Relaxed crystal structures

Ba5Au6 (Cmmm), relaxed in r2SCAN:
{"group": "Cmmm", "cell": {"a": 4.791, "b": 33.473, "c": 4.462}, "sites": [["Ba", "2a", 0, 0, 0], ["Ba", "4i", 0, 0.3858, 0], ["Ba", "4j", 0, 0.1992, 0.5], ["Au", "4i", 0, 0.2788, 0], ["Au", "4j", 0, 0.0934, 0.5], ["Au", "4j", 0, 0.4584, 0.5]]}

Ba13Au14As14 (P-3), relaxed in r2SCAN:
{"group": "P-3", "cell": {"a": 11.955, "c": 9.297}, "sites": [["Ba", "1b", 0, 0, 0.5], ["Ba", "6g", 0.2792, 0.8599, 0.0005], ["Ba", "6g", 0.2849, 0.8573, 0.5005], ["As", "2d", "1/3", "2/3", 0.2476], ["As", "6g", 0.1909, 0.2387, 0.2575], ["As", "6g", 0.4757, 0.0954, 0.2476], ["Au", "2d", "1/3", "2/3", 0.7546], ["Au", "6g", 0.1867, 0.2335, 0.7491], ["Au", "6g", 0.4763, 0.0948, 0.75]]}

Ba13Au14Sb14 (P-3), relaxed in r2SCAN:
{"group": "P-3", "cell": {"a": 12.562, "c": 9.586}, "sites": [["Ba", "1b", 0, 0, 0.5], ["Ba", "6g", 0.2804, 0.8593, 0.0005], ["Ba", "6g", 0.2847, 0.8574, 0.5], ["Sb", "2d", "1/3", "2/3", 0.2475], ["Sb", "6g", 0.1885, 0.2357, 0.2518], ["Sb", "6g", 0.4773, 0.0949, 0.248], ["Au", "2d", "1/3", "2/3", 0.7527], ["Au", "6g", 0.1907, 0.2386, 0.7466], ["Au", "6g", 0.4739, 0.0954, 0.7478]]}

Ba11Au12As12 (P63/mcm), no spin, relaxed in r2SCAN:
{"group": "P6_3/mcm", "cell": {"a": 15.627, "c": 9.321}, "sites": [["Ba", "12i", 0.1615, 0.323, 0], ["Ba", "6f", 0.5, 0, 0], ["Ba", "4d", "1/3", "2/3", 0], ["As", "6g", 0.8328, 0, 0.25], ["As", "6g", 0.3317, 0, 0.25], ["As", "12j", 0.8336, 0.4997, 0.25], ["Au", "6g", 0.1574, 0, 0.25], ["Au", "6g", 0.6674, 0, 0.25], ["Au", "12j", 0.1663, 0.4975, 0.25]]}

Ba8Au9Bi9 (P63mc), relaxed in r2SCAN:
{"group": "P6_3mc", "cell": {"a": 14.612, "c": 9.655}, "sites": [["Ba", "2a", 0, 0, 0], ["Ba", "2b", "1/3", "2/3", 0.5034], ["Ba", "12d", 0.3353, 0.9977, 0.0013], ["Bi", "6c", 0.1099, 0.8901, 0.2512], ["Bi", "6c", 0.4412, 0.5588, 0.2449], ["Bi", "6c", 0.7754, 0.2246, 0.2561], ["Au", "6c", 0.1139, 0.8861, 0.7452], ["Au", "6c", 0.4472, 0.5528, 0.7499], ["Au", "6c", 0.7796, 0.2204, 0.76]]}

Ba11Au12Bi12 (P6322), relaxed in r2SCAN:
{"group": "P6_322", "cell": {"a": 16.917, "c": 9.612}, "sites": [["Ba", "2b", 0, 0, 0.25], ["Ba", "2d", "1/3", "2/3", 0.75], ["Ba", "6h", 0.1695, 0.339, 0.25], ["Ba", "6h", 0.4987, 0.9974, 0.25], ["Ba", "6h", 0.832, 0.664, 0.25], ["Bi", "6g", 0.8314, 0, 0], ["Bi", "6g", 0.3318, 0, 0], ["Bi", "12i", 0.3339, 0.5025, 0.004], ["Au", "6g", 0.1652, 0, 0], ["Au", "6g", 0.6634, 0, 0], ["Au", "12i", 0.1658, 0.4992, 0.9927]]}

Ba13Au14Bi14 (P-3), relaxed in r2SCAN:
{"group": "P-3", "cell": {"a": 12.939, "c": 9.578}, "sites": [["Ba", "1b", 0, 0, 0.5], ["Ba", "6g", 0.2812, 0.8582, 0.0004], ["Ba", "6g", 0.2833, 0.8575, 0.5001], ["Bi", "2d", "1/3", "2/3", 0.2484], ["Bi", "6g", 0.1868, 0.2334, 0.2448], ["Bi", "6g", 0.4784, 0.0942, 0.2484], ["Au", "2d", "1/3", "2/3", 0.7512], ["Au", "6g", 0.1926, 0.2407, 0.7438], ["Au", "6g", 0.4721, 0.0958, 0.7453]]}

Ba13Au14Bi14 (P-3m1), relaxed in r2SCAN:
{"group": "P-3m1", "cell": {"a": 4.918, "c": 64.426}, "sites": [["Ba", "1a", 0, 0, 0], ["Ba", "2c", 0, 0, 0.0733], ["Ba", "2c", 0, 0, 0.1466], ["Ba", "2c", 0, 0, 0.2199], ["Ba", "2c", 0, 0, 0.2933], ["Ba", "2c", 0, 0, 0.3667], ["Ba", "2c", 0, 0, 0.4403], ["Bi", "2d", "1/3", "2/3", 0.0366], ["Bi", "2d", "1/3", "2/3", 0.8901], ["Bi", "2d", "1/3", "2/3", 0.1832], ["Bi", "2d", "1/3", "2/3", 0.7435], ["Bi", "2d", "1/3", "2/3", 0.3298], ["Bi", "2d", "1/3", "2/3", 0.5973], ["Bi", "2d", "1/3", "2/3", 0.4779], ["Au", "2d", "1/3", "2/3", 0.9634], ["Au", "2d", "1/3", "2/3", 0.1099], ["Au", "2d", "1/3", "2/3", 0.8168], ["Au", "2d", "1/3", "2/3", 0.2566], ["Au", "2d", "1/3", "2/3", 0.67], ["Au", "2d", "1/3", "2/3", 0.4044], ["Au", "2d", "1/3", "2/3", 0.5239]]}

Ba13Au14Bi14 (R-3m), relaxed in r2SCAN:
{"group": "R-3m", "cell": {"a": 4.932, "c": 192.189}, "sites": [["Ba", "3a", 0, 0, 0], ["Ba", "6c", 0, 0, 0.0245], ["Ba", "6c", 0, 0, 0.049], ["Ba", "6c", 0, 0, 0.0735], ["Ba", "6c", 0, 0, 0.098], ["Ba", "6c", 0, 0, 0.1224], ["Ba", "6c", 0, 0, 0.1469], ["Au", "6c", 0, 0, 0.1759], ["Au", "6c", 0, 0, 0.2231], ["Au", "6c", 0, 0, 0.2721], ["Au", "6c", 0, 0, 0.3211], ["Au", "6c", 0, 0, 0.3701], ["Au", "6c", 0, 0, 0.4191], ["Au", "6c", 0, 0, 0.4682], ["Bi", "6c", 0, 0, 0.1986], ["Bi", "6c", 0, 0, 0.2475], ["Bi", "6c", 0, 0, 0.2966], ["Bi", "6c", 0, 0, 0.3456], ["Bi", "6c", 0, 0, 0.3946], ["Bi", "6c", 0, 0, 0.4436], ["Bi", "6c", 0, 0, 0.4923]]}
